Relaxed structures from a DFT study of interstitial H in amorphous In-Ga-Zn oxide (In:Ga:Zn = 3:1:1)

They can include metastable forms and reference structures, such as a clean host or a free molecule. Learned potentials proposed many of the starting structures, and made any amorphous part.

A periodic cell (Ga14HIn42O98Zn14, charge +1), relaxed in HSE06:
169
Lattice="13.0672 0 0 0 13.0672 0 0 0 13.0672" pbc="T T T"
O 3.774 2.742 0
O 3.59 5.358 0.103
Ga 5.447 1.966 0.182
Ga 0.046 8.655 0.313
Ga 12.533 3.769 0.45
O 0.157 10.427 0.429
O 6.603 9.49 0.458
O 6.91 2.895 0.801
O 1.205 3.023 0.775
O 6.547 6.542 0.919
O 11.91 1.98 0.967
In 2.475 7.106 1.037
O 9.285 1.184 1.236
In 7.996 8.114 1.254
O 2.498 0.155 1.397
O 5.605 0.633 1.403
O 9.166 4.345 1.398
In 9.704 11.242 1.53
Zn 4.226 12.374 1.487
In 2.843 3.969 1.605
In 7.185 4.766 1.637
In 4.859 9.174 1.617
In 0.335 12.197 1.66
O 11.898 4.889 1.815
O 0.531 7.867 1.86
O 11.287 12.389 2.121
In 7.472 0.917 2.151
Ga 10.882 1.133 2.224
O 9.462 9.326 2.264
O 7.921 11.856 2.446
O 2.058 5.652 2.452
O 3.158 8.442 2.618
Ga 10.12 5.216 2.69
O 8.658 6.719 2.792
O 4.912 11.011 2.752
O 6.572 8.773 2.993
O 3.638 2.808 3.081
In 0.094 6.133 3.058
Zn 1.17 9.214 3.14
Ga 6.763 10.623 3.143
O 0.427 0.68 3.259
In 2.458 1.125 3.332
O 0.927 11.034 3.273
O 6.497 4.763 3.525
O 11.156 6.492 3.823
O 10.935 1.873 3.882
In 9.796 8.152 3.99
O 7.617 1.514 4.067
In 6.847 6.783 4.216
O 9.517 4.419 4.317
In 12.866 2.401 4.493
O 0.148 4.518 4.536
O 0.926 7.712 4.459
Zn 0.289 12.177 4.649
O 3.647 0.174 4.699
In 3.044 7.788 4.698
Zn 4.301 3.079 4.83
In 7.601 3.571 4.877
O 4.886 6.965 4.87
O 6.52 11.13 4.93
In 4.346 11.35 4.902
O 11.182 9.242 5.082
Zn 7.33 12.994 5.11
O 1.664 1.998 5.258
O 8.123 8.024 5.439
O 3.203 9.734 5.374
In 11.147 5.054 5.483
O 11.765 12.712 5.599
In 10.257 1.278 5.824
O 9.128 12.575 5.816
O 5.854 2.816 5.892
Zn 12.691 8.187 5.898
In 10.533 10.988 5.931
O 6.926 5.489 6.05
O 3.347 4.236 6.065
O 11.574 3.079 6.22
In 1.352 5.1 6.184
Zn 7.208 9.604 6.213
O 1.129 11.989 6.46
In 2.476 0.617 6.616
O 8.464 2.481 6.612
In 4.78 5.845 6.603
O 12.582 6.239 6.572
O 2.631 6.742 6.608
O 6.706 0.097 7.004
O 3.711 11.936 7.063
O 8.815 10.272 7.165
In 2.328 10.362 7.156
Ga 6.665 1.939 7.262
O 9.926 5.513 7.257
O 0.706 9.054 7.369
In 7.955 6.506 7.46
O 5.883 10.052 7.537
Zn 9.544 3.677 7.641
Zn 8.394 12.168 7.632
In 12.521 12.705 7.682
O 10.986 1.127 7.908
O 3.619 1.851 7.933
Ga 3.248 3.655 7.921
O 11.299 11.059 7.857
Zn 5.453 11.919 7.857
Zn 12.413 2.625 7.952
O 0.784 1.235 8.074
O 1.466 4.123 8.097
O 5.601 7.246 8.124
Zn 1.796 7.501 8.204
O 11.135 8.313 8.196
O 4.617 4.769 8.397
In 11.638 6.273 8.46
Ga 9.563 9.233 8.5
Ga 5.014 8.914 8.651
O 3.122 8.963 8.689
O 8.477 7.822 8.921
In 12.514 9.757 8.871
O 6.372 2.13 9.067
O 7.317 5.348 9.214
O 12.004 4.079 9.263
O 9.449 3.158 9.44
O 0.461 6.741 9.433
O 8.594 12.785 9.393
Zn 9.87 1.23 9.521
O 0.422 11.789 9.524
Ga 5.478 5.978 9.591
O 5.199 12.61 9.646
Zn 1.214 0.548 9.837
In 4.276 1.545 9.862
O 9.669 10.089 10.131
In 0.859 3.89 10.187
In 7.384 3.525 10.323
O 2.963 3.372 10.381
O 10.72 6.138 10.414
O 5.096 9.661 10.41
In 6.985 0.292 10.626
Ga 10.511 4.235 10.586
O 3.939 6.631 10.604
In 8.498 6.594 10.727
O 10.658 0.098 10.929
O 6.534 7.36 10.938
O 12.461 9.43 10.885
O 2.822 0.341 10.972
In 4.028 11.553 10.971
Ga 9.394 11.754 10.97
O 0.51 1.958 11.054
In 3.089 8.464 11.064
O 5.597 4.615 11.239
O 2.403 10.375 11.263
O 8.168 1.853 11.413
In 12.758 6.709 11.359
O 5.464 1.379 11.549
In 6.96 9.449 11.482
In 0.501 11.133 11.543
O 7.561 11.502 11.491
O 8.749 4.659 11.557
Ga 3.869 4.165 11.739
In 10.531 9.15 11.818
O 0.193 4.811 11.989
In 11.87 1.19 12.099
O 11.022 3.221 12.063
O 8.717 8.185 12.216
O 1.376 7.739 12.322
In 5.272 6.574 12.393
O 10.107 11.003 12.621
In 1.971 1.378 12.718
O 0.365 12.927 12.701
O 11.64 7.724 12.817
O 4.704 11.349 12.935
In 9.066 2.883 12.983
H 5.67 11.302 12.979
O 4.015 8.159 13.055

A periodic cell (Ga14HIn42O98Zn14, charge +1), relaxed in r2SCAN:
169
Lattice="13.0672 0 0 0 13.0672 0 0 0 13.0672" pbc="T T T"
O 4.198 11.15 0.025
O 3.617 5.37 0.116
Ga 5.422 1.99 0.203
Ga 12.545 3.806 0.439
Ga 0.013 8.645 0.354
O 6.561 9.432 0.457
O 0.218 10.417 0.458
O 6.948 2.856 0.772
O 1.199 3.062 0.801
O 6.639 6.5 0.874
O 11.906 1.996 0.967
In 2.489 7.127 1.041
O 9.279 1.096 1.208
In 7.984 8.122 1.273
In 4.635 9.517 1.294
O 2.437 0.205 1.434
O 9.237 4.243 1.436
Zn 4.209 12.416 1.425
O 5.535 0.695 1.476
In 9.712 11.243 1.499
In 2.864 3.993 1.621
In 7.254 4.729 1.608
In 0.365 12.216 1.661
O 11.926 4.929 1.814
O 0.516 7.876 1.9
In 7.452 0.871 2.149
Ga 10.878 1.1 2.169
O 9.569 9.283 2.18
O 11.306 12.377 2.188
O 7.929 11.824 2.447
O 2.122 5.697 2.52
O 3.147 8.556 2.539
Ga 10.172 5.243 2.661
O 8.734 6.663 2.793
O 4.939 11.059 2.784
O 3.655 2.806 3.083
In 0.121 6.15 3.105
O 6.771 8.743 3.051
Zn 1.184 9.258 3.138
Ga 6.751 10.577 3.129
O 0.372 0.735 3.314
O 0.95 11.083 3.308
In 2.463 1.119 3.353
O 6.536 4.771 3.493
O 10.805 1.969 3.83
H 10.274 2.873 3.86
O 11.16 6.465 3.892
In 9.824 8.166 3.97
O 7.644 1.517 4.07
O 9.656 4.175 4.23
In 6.854 6.81 4.166
O 0.161 4.501 4.536
O 0.929 7.755 4.478
In 12.92 2.38 4.56
In 3.066 7.796 4.629
O 3.686 0.207 4.74
Zn 0.275 12.191 4.685
O 4.9 6.955 4.842
Zn 4.196 2.973 4.888
In 7.531 3.559 4.887
O 6.558 11.133 4.933
In 4.368 11.359 4.902
O 11.206 9.285 5.054
Zn 7.308 13.004 5.113
O 1.76 2.024 5.285
O 3.219 9.731 5.361
In 11.145 5.02 5.539
O 8.144 8.009 5.495
O 11.763 12.852 5.6
O 9.115 12.646 5.849
O 5.796 2.778 5.898
Zn 12.685 8.206 5.924
In 10.538 11.06 5.87
In 10.204 1.359 6.033
O 6.971 5.467 6.021
O 3.359 4.207 6.113
O 11.653 3.003 6.182
In 1.385 5.083 6.184
Zn 7.225 9.646 6.169
O 1.122 11.974 6.479
In 4.795 5.804 6.566
O 12.609 6.231 6.575
O 2.664 6.737 6.572
In 2.496 0.601 6.661
O 8.389 2.561 6.686
O 6.665 0.08 7.013
O 8.835 10.296 7.123
O 3.723 11.912 7.095
O 9.889 5.585 7.213
In 2.354 10.321 7.166
Ga 6.577 1.917 7.296
In 7.911 6.715 7.369
O 0.725 9.025 7.399
O 5.926 10.042 7.54
Zn 8.355 12.152 7.64
In 12.523 12.72 7.712
Zn 8.939 4.032 7.829
O 11.33 11.041 7.783
Zn 5.449 11.884 7.92
O 11 1.138 8.011
O 3.67 1.833 7.959
Zn 12.373 2.638 8.01
Ga 3.276 3.643 8.005
O 0.797 1.258 8.09
O 1.487 4.129 8.108
O 5.69 7.214 8.084
O 11.165 8.307 8.149
Zn 1.804 7.446 8.174
O 4.706 4.734 8.383
In 11.64 6.262 8.452
Ga 9.612 9.272 8.462
O 3.189 8.848 8.634
Ga 5.071 8.88 8.642
O 8.473 7.913 8.938
In 12.521 9.774 8.89
O 6.356 2.09 9.115
O 7.468 5.26 9.086
O 11.996 4.11 9.262
O 9.432 3.193 9.448
O 0.51 6.663 9.438
O 8.597 12.787 9.38
Zn 9.803 1.287 9.562
Ga 5.535 5.947 9.579
O 0.323 11.829 9.568
O 5.186 12.529 9.719
Zn 1.212 0.561 9.855
In 4.276 1.484 9.911
O 9.842 10.141 10.074
In 0.871 3.969 10.179
O 2.991 3.384 10.327
In 7.365 3.489 10.393
O 10.71 6.162 10.414
O 5.115 9.603 10.412
Ga 10.51 4.247 10.583
O 3.916 6.491 10.59
In 6.988 0.22 10.666
In 8.52 6.59 10.686
O 6.516 7.247 10.845
O 10.671 0.136 10.903
O 12.498 9.326 10.898
Ga 9.468 11.763 10.942
O 2.799 0.315 11.002
In 3.037 8.367 10.975
O 2.321 10.291 10.951
O 0.54 2.009 11.056
In 4.001 11.479 11.098
O 5.637 4.578 11.219
O 8.218 1.794 11.397
In 12.744 6.766 11.355
In 6.943 9.467 11.493
O 7.664 11.463 11.495
O 5.474 1.307 11.606
O 8.742 4.659 11.594
In 0.517 11.098 11.557
Ga 3.858 4.242 11.683
In 10.527 9.138 11.813
O 0.197 4.855 12
In 11.9 1.208 12.071
O 11.046 3.239 12.055
O 8.674 8.216 12.158
O 1.353 7.736 12.348
In 5.305 6.578 12.403
O 10.221 11.032 12.601
In 1.971 1.41 12.727
O 0.363 12.928 12.696
O 11.598 7.712 12.871
O 3.984 8.124 12.936
O 3.763 2.777 13.028
In 9.1 2.834 12.975

A periodic cell (Ga14HIn42O98Zn14, charge +1), relaxed in HSE06:
169
Lattice="13.0672 0 0 0 13.0672 0 0 0 13.0672" pbc="T T T"
O 4.215 11.153 0.02
O 3.62 5.356 0.104
Ga 5.448 1.993 0.195
Ga 0.023 8.64 0.326
Ga 12.546 3.8 0.432
O 0.225 10.411 0.444
O 6.553 9.415 0.477
O 6.94 2.886 0.778
O 1.207 3.058 0.764
O 6.639 6.492 0.859
O 11.918 1.992 0.96
In 2.483 7.121 1.032
O 9.275 1.152 1.224
In 7.974 8.108 1.287
In 4.62 9.521 1.281
O 2.442 0.204 1.438
O 5.578 0.678 1.441
O 9.23 4.287 1.407
Zn 4.226 12.42 1.421
In 9.728 11.208 1.524
In 2.855 3.984 1.604
In 7.253 4.742 1.618
In 0.357 12.207 1.655
O 11.933 4.918 1.814
O 0.51 7.865 1.876
In 7.469 0.852 2.152
Ga 10.88 1.111 2.16
O 9.566 9.262 2.193
O 11.3 12.388 2.156
O 7.945 11.809 2.446
O 2.095 5.681 2.471
O 3.144 8.548 2.529
Ga 10.172 5.237 2.662
O 8.735 6.663 2.808
O 4.947 11.04 2.776
O 3.621 2.816 3.087
In 0.121 6.145 3.095
O 6.798 8.734 3.072
Zn 1.187 9.25 3.106
Ga 6.755 10.566 3.126
O 0.38 0.746 3.322
In 2.462 1.117 3.349
O 0.909 11.072 3.291
O 6.567 4.78 3.504
O 10.825 1.962 3.83
H 10.298 2.857 3.865
O 11.164 6.456 3.889
In 9.816 8.152 3.979
O 7.628 1.506 4.061
O 9.673 4.164 4.222
In 6.852 6.81 4.192
O 0.942 7.749 4.457
In 12.943 2.394 4.564
O 0.177 4.508 4.552
In 3.071 7.811 4.628
O 3.662 0.177 4.718
Zn 0.279 12.195 4.681
O 4.889 6.948 4.842
Zn 4.18 3.002 4.891
In 7.528 3.545 4.883
O 6.55 11.129 4.926
In 4.375 11.357 4.888
O 11.177 9.277 5.067
Zn 7.325 12.996 5.127
O 1.772 2.014 5.284
O 3.227 9.739 5.35
In 11.149 5.012 5.533
O 8.141 7.999 5.51
O 11.758 12.817 5.61
O 5.796 2.765 5.884
Zn 12.696 8.205 5.902
In 10.541 11.043 5.91
O 9.129 12.638 5.863
In 10.227 1.336 6.031
O 6.954 5.47 6.031
O 3.351 4.23 6.122
O 11.659 2.989 6.168
In 1.379 5.104 6.208
Zn 7.228 9.65 6.186
O 1.134 11.986 6.474
In 4.783 5.83 6.58
O 12.595 6.228 6.574
O 2.652 6.753 6.566
In 2.501 0.601 6.654
O 8.396 2.557 6.667
O 6.675 0.083 7.022
In 2.361 10.334 7.146
O 8.84 10.297 7.145
O 3.724 11.92 7.078
O 9.897 5.566 7.204
Ga 6.586 1.92 7.286
In 7.912 6.69 7.373
O 0.722 9.058 7.379
O 5.932 10.052 7.561
Zn 8.359 12.157 7.656
In 12.539 12.712 7.711
Zn 8.959 4.009 7.827
O 11.344 11.047 7.806
Zn 5.439 11.896 7.923
O 11.005 1.121 8.005
O 3.646 1.841 7.97
Zn 12.364 2.628 8.005
Ga 3.276 3.655 8.001
O 0.795 1.252 8.087
O 1.498 4.156 8.13
O 5.683 7.228 8.091
Zn 1.807 7.487 8.171
O 11.154 8.317 8.171
O 4.684 4.763 8.386
In 11.631 6.277 8.448
Ga 9.597 9.262 8.485
O 3.19 8.893 8.623
Ga 5.07 8.893 8.655
O 8.483 7.879 8.929
In 12.526 9.76 8.886
O 6.351 2.11 9.098
O 7.459 5.258 9.087
O 12.01 4.101 9.266
O 9.44 3.179 9.449
O 0.468 6.75 9.42
O 8.585 12.79 9.401
Zn 9.813 1.27 9.564
Ga 5.53 5.964 9.582
O 0.344 11.832 9.567
O 5.182 12.54 9.731
Zn 1.218 0.551 9.855
In 4.277 1.485 9.905
O 9.787 10.134 10.095
In 0.869 3.916 10.187
O 2.985 3.376 10.351
In 7.361 3.497 10.382
O 10.71 6.146 10.4
O 5.129 9.61 10.427
Ga 10.513 4.24 10.579
O 3.931 6.548 10.58
In 6.984 0.235 10.676
In 8.516 6.588 10.691
O 10.643 0.137 10.947
O 6.525 7.245 10.858
O 12.475 9.387 10.894
O 2.809 0.323 11.009
In 3.052 8.386 10.994
O 2.339 10.297 10.979
Ga 9.443 11.761 10.967
O 0.531 1.983 11.061
In 4.009 11.485 11.102
O 5.626 4.586 11.209
In 12.752 6.742 11.341
O 8.187 1.82 11.409
In 6.943 9.473 11.524
In 0.527 11.101 11.55
O 7.636 11.476 11.504
O 5.476 1.341 11.587
O 8.742 4.661 11.571
Ga 3.874 4.199 11.706
In 10.519 9.143 11.81
O 0.188 4.839 11.976
In 11.899 1.201 12.08
O 11.037 3.23 12.056
O 8.672 8.216 12.165
O 1.355 7.727 12.333
In 5.3 6.572 12.395
O 10.177 11.009 12.622
In 1.972 1.392 12.73
O 0.364 12.92 12.7
O 11.615 7.717 12.822
O 3.981 8.11 12.95
O 3.776 2.76 13.046
In 9.084 2.86 12.969

A periodic cell (Ga14HIn42O98Zn14, charge +1), relaxed in r2SCAN:
169
Lattice="13.0672 0 0 0 13.0672 0 0 0 13.0672" pbc="T T T"
O 4.23 11.132 0.011
O 3.576 5.388 0.084
Ga 5.392 1.992 0.199
Ga 0.016 8.675 0.331
Ga 12.498 3.778 0.444
O 6.571 9.44 0.496
O 0.235 10.441 0.462
O 6.895 2.876 0.776
O 1.163 3.045 0.803
O 6.564 6.468 0.947
O 11.898 1.96 0.996
In 2.479 7.152 1.027
O 9.249 1.114 1.206
In 7.943 8.088 1.312
In 4.645 9.513 1.319
O 2.466 0.231 1.401
Zn 4.228 12.407 1.385
O 5.485 0.744 1.535
O 9.128 4.257 1.493
In 9.727 11.214 1.526
In 2.812 4.022 1.562
In 7.135 4.696 1.725
In 0.371 12.256 1.673
O 11.874 4.878 1.835
O 0.5 7.896 1.884
In 7.434 0.857 2.151
Ga 10.824 1.109 2.215
O 9.526 9.259 2.223
O 11.316 12.379 2.163
O 7.929 11.814 2.447
O 2.09 5.717 2.487
O 3.131 8.571 2.532
Ga 10.111 5.187 2.72
O 4.939 11.078 2.791
O 8.611 6.641 2.857
O 3.635 2.918 3.08
In 0.082 6.164 3.054
O 6.698 8.737 3.079
Zn 1.153 9.261 3.126
Ga 6.751 10.572 3.14
In 2.594 1.152 3.303
O 0.968 11.085 3.291
O 0.531 0.75 3.38
O 6.318 4.594 3.598
O 11.138 6.473 3.848
O 10.891 1.885 3.853
In 9.787 8.142 4.006
O 7.626 1.495 4.072
In 6.831 6.807 4.22
In 12.845 2.463 4.381
O 9.52 4.388 4.359
O 0.195 4.544 4.503
O 0.92 7.745 4.474
Zn 4.662 3.478 4.573
In 3.049 7.796 4.592
Zn 0.331 12.181 4.687
O 3.579 0.145 4.772
O 4.834 6.85 4.773
In 7.654 3.538 4.924
O 6.558 11.12 4.948
In 4.375 11.333 4.906
O 11.204 9.249 5.066
Zn 7.331 12.983 5.116
O 1.723 2.101 5.333
O 3.242 9.696 5.379
H 2.301 2.89 5.493
In 11.144 5.045 5.523
O 8.149 8.001 5.525
O 11.799 12.75 5.593
In 10.281 1.323 5.845
O 9.139 12.614 5.826
O 5.87 2.853 5.92
Zn 12.689 8.225 5.93
In 10.544 11.019 5.885
O 3.308 4.149 5.974
O 6.932 5.506 6.018
O 11.692 3.058 6.155
In 1.348 5.183 6.178
Zn 7.241 9.63 6.197
O 1.156 11.955 6.496
In 4.765 5.863 6.595
O 12.581 6.263 6.573
O 2.676 6.755 6.597
In 2.54 0.539 6.685
O 8.463 2.475 6.682
O 6.682 0.089 7.009
O 8.839 10.293 7.148
O 3.764 11.868 7.098
In 2.373 10.294 7.18
Ga 6.611 1.925 7.293
O 9.912 5.54 7.267
In 7.93 6.608 7.427
O 0.728 9.013 7.423
O 5.947 10.033 7.563
Zn 8.399 12.178 7.629
Zn 9.323 3.805 7.734
In 12.522 12.714 7.692
O 11.316 11.043 7.811
O 11.019 1.163 7.915
O 3.676 1.825 7.933
Zn 12.446 2.648 7.935
Ga 3.261 3.622 7.898
Zn 5.494 11.88 7.924
O 1.466 4.096 8.033
O 0.829 1.235 8.056
O 5.662 7.22 8.105
Zn 1.816 7.449 8.226
O 11.167 8.307 8.182
O 4.632 4.747 8.35
In 11.643 6.265 8.475
Ga 9.599 9.255 8.482
O 3.193 8.85 8.654
Ga 5.081 8.89 8.67
O 8.484 7.873 8.945
In 12.518 9.786 8.905
O 6.344 2.101 9.112
O 11.984 4.092 9.247
O 7.367 5.314 9.169
O 8.6 12.796 9.382
Zn 9.868 1.244 9.492
O 9.443 3.158 9.481
O 0.529 6.603 9.452
Ga 5.509 5.941 9.586
O 0.31 11.837 9.568
O 5.186 12.549 9.701
Zn 1.185 0.569 9.847
In 4.271 1.503 9.904
O 9.8 10.123 10.098
In 0.857 3.974 10.158
O 2.956 3.384 10.319
In 7.378 3.511 10.356
O 10.72 6.157 10.435
O 5.104 9.628 10.428
Ga 10.513 4.246 10.612
O 3.909 6.501 10.587
In 6.985 0.243 10.664
In 8.495 6.601 10.722
O 10.664 0.129 10.9
O 6.503 7.311 10.9
O 12.491 9.34 10.913
O 2.781 0.329 10.975
O 0.498 2.009 11.042
In 3.063 8.4 10.991
O 2.325 10.317 10.952
Ga 9.451 11.76 10.957
In 4.005 11.512 11.092
O 5.611 4.579 11.214
O 8.147 1.832 11.432
In 12.746 6.751 11.373
In 6.931 9.478 11.53
O 7.645 11.477 11.499
O 5.415 1.231 11.636
O 8.752 4.665 11.59
In 0.52 11.117 11.56
Ga 3.828 4.26 11.656
In 10.513 9.129 11.826
O 0.179 4.837 12.005
In 11.869 1.197 12.1
O 11.021 3.239 12.099
O 8.672 8.201 12.211
O 1.354 7.754 12.335
In 5.3 6.565 12.416
O 10.202 11.022 12.615
In 1.958 1.423 12.696
O 0.366 12.941 12.697
O 11.607 7.716 12.877
O 3.994 8.132 12.946
O 3.738 2.793 13.006
In 9.042 2.869 13.001

A periodic cell (Ga14HIn42O98Zn14, charge +1), relaxed in HSE06:
169
Lattice="13.0672 0 0 0 13.0672 0 0 0 13.0672" pbc="T T T"
O 4.236 11.135 0.01
O 3.576 5.374 0.076
Ga 5.422 1.996 0.188
Ga 0.025 8.668 0.303
Ga 12.498 3.774 0.437
O 0.235 10.433 0.448
O 6.562 9.435 0.514
O 6.889 2.915 0.776
O 1.172 3.045 0.769
O 6.562 6.463 0.928
O 11.91 1.958 0.992
In 2.471 7.142 1.018
O 9.247 1.169 1.224
In 7.926 8.08 1.325
In 4.631 9.517 1.31
O 2.472 0.234 1.409
Zn 4.239 12.413 1.386
O 5.538 0.72 1.487
O 9.122 4.301 1.468
In 2.807 4.012 1.554
In 9.738 11.179 1.551
In 7.135 4.716 1.735
In 0.361 12.244 1.664
O 11.879 4.871 1.834
O 0.492 7.883 1.86
O 11.306 12.386 2.132
In 7.455 0.831 2.154
Ga 10.83 1.116 2.208
O 9.517 9.239 2.238
O 2.062 5.702 2.445
O 7.941 11.795 2.449
O 3.126 8.562 2.524
Ga 10.109 5.187 2.717
O 4.94 11.067 2.787
O 8.593 6.643 2.876
In 0.078 6.16 3.045
O 3.615 2.922 3.083
O 6.703 8.732 3.092
Zn 1.157 9.255 3.092
Ga 6.748 10.563 3.139
In 2.583 1.159 3.299
O 0.925 11.077 3.273
O 0.533 0.765 3.385
O 6.338 4.595 3.605
O 11.133 6.468 3.841
O 10.914 1.856 3.863
In 9.773 8.132 4.016
O 7.619 1.478 4.062
In 6.828 6.813 4.245
O 9.528 4.376 4.35
In 12.847 2.47 4.393
O 0.194 4.546 4.513
O 0.932 7.742 4.452
Zn 4.664 3.493 4.574
In 3.052 7.812 4.59
Zn 0.337 12.189 4.681
O 3.554 0.134 4.753
O 4.824 6.854 4.779
In 7.664 3.518 4.909
O 6.545 11.118 4.942
In 4.376 11.343 4.895
O 11.18 9.241 5.076
Zn 7.351 12.971 5.129
O 1.721 2.109 5.341
O 3.247 9.71 5.364
H 2.293 2.899 5.493
In 11.145 5.044 5.514
O 8.148 8 5.53
O 11.801 12.718 5.606
In 10.303 1.288 5.842
O 9.156 12.594 5.837
O 5.892 2.842 5.906
Zn 12.699 8.222 5.909
In 10.552 10.998 5.923
O 3.3 4.157 5.974
O 6.912 5.522 6.029
O 11.68 3.057 6.155
In 1.341 5.187 6.192
Zn 7.243 9.632 6.217
O 1.171 11.97 6.49
In 4.753 5.895 6.608
O 12.571 6.259 6.569
O 2.66 6.761 6.588
In 2.546 0.545 6.676
O 8.486 2.465 6.655
O 6.7 0.09 7.02
O 3.77 11.877 7.072
In 2.379 10.308 7.157
O 8.848 10.287 7.172
Ga 6.639 1.928 7.282
O 9.922 5.516 7.261
In 7.936 6.565 7.443
O 0.724 9.047 7.403
O 5.957 10.043 7.591
Zn 8.409 12.175 7.646
Zn 9.41 3.746 7.716
In 12.541 12.706 7.692
O 11.333 11.051 7.833
O 11.028 1.15 7.912
O 3.655 1.831 7.941
Zn 12.454 2.639 7.928
Ga 3.261 3.629 7.881
Zn 5.485 11.892 7.927
O 1.473 4.107 8.045
O 0.833 1.225 8.055
O 5.644 7.235 8.116
Zn 1.816 7.488 8.217
O 11.161 8.314 8.204
O 4.605 4.773 8.346
In 11.637 6.275 8.472
Ga 9.586 9.238 8.505
O 3.188 8.897 8.639
Ga 5.074 8.905 8.684
O 8.499 7.831 8.939
In 12.522 9.776 8.903
O 6.348 2.118 9.092
O 12.001 4.082 9.25
O 7.338 5.325 9.186
O 0.493 6.676 9.433
O 8.595 12.8 9.402
Zn 9.885 1.226 9.503
O 9.454 3.147 9.481
Ga 5.492 5.955 9.587
O 0.328 11.838 9.568
O 5.182 12.559 9.713
Zn 1.192 0.558 9.851
In 4.274 1.505 9.893
O 9.756 10.113 10.118
In 0.857 3.925 10.169
O 2.949 3.376 10.346
In 7.378 3.52 10.339
O 10.723 6.142 10.422
O 5.104 9.636 10.445
Ga 10.516 4.242 10.611
O 3.925 6.566 10.578
In 6.985 0.258 10.668
In 8.486 6.604 10.736
O 10.641 0.126 10.946
O 6.514 7.331 10.925
O 12.471 9.395 10.911
O 2.795 0.339 10.984
O 0.49 1.985 11.048
In 3.08 8.425 11.012
O 2.338 10.327 10.98
Ga 9.428 11.752 10.979
In 4.011 11.52 11.099
O 5.595 4.592 11.206
O 8.123 1.859 11.439
In 12.754 6.728 11.357
O 7.617 11.484 11.497
O 5.425 1.275 11.609
O 8.753 4.669 11.566
In 6.926 9.479 11.557
In 0.525 11.119 11.554
Ga 3.843 4.211 11.687
In 10.507 9.131 11.827
O 0.171 4.822 11.981
In 11.869 1.192 12.111
O 11.011 3.234 12.103
O 8.675 8.2 12.226
O 1.358 7.745 12.32
In 5.29 6.56 12.406
O 10.156 10.998 12.636
In 1.959 1.408 12.701
O 0.369 12.934 12.703
O 11.623 7.718 12.831
O 3.752 2.773 13.03
In 9.024 2.896 12.997
O 3.989 8.119 12.963
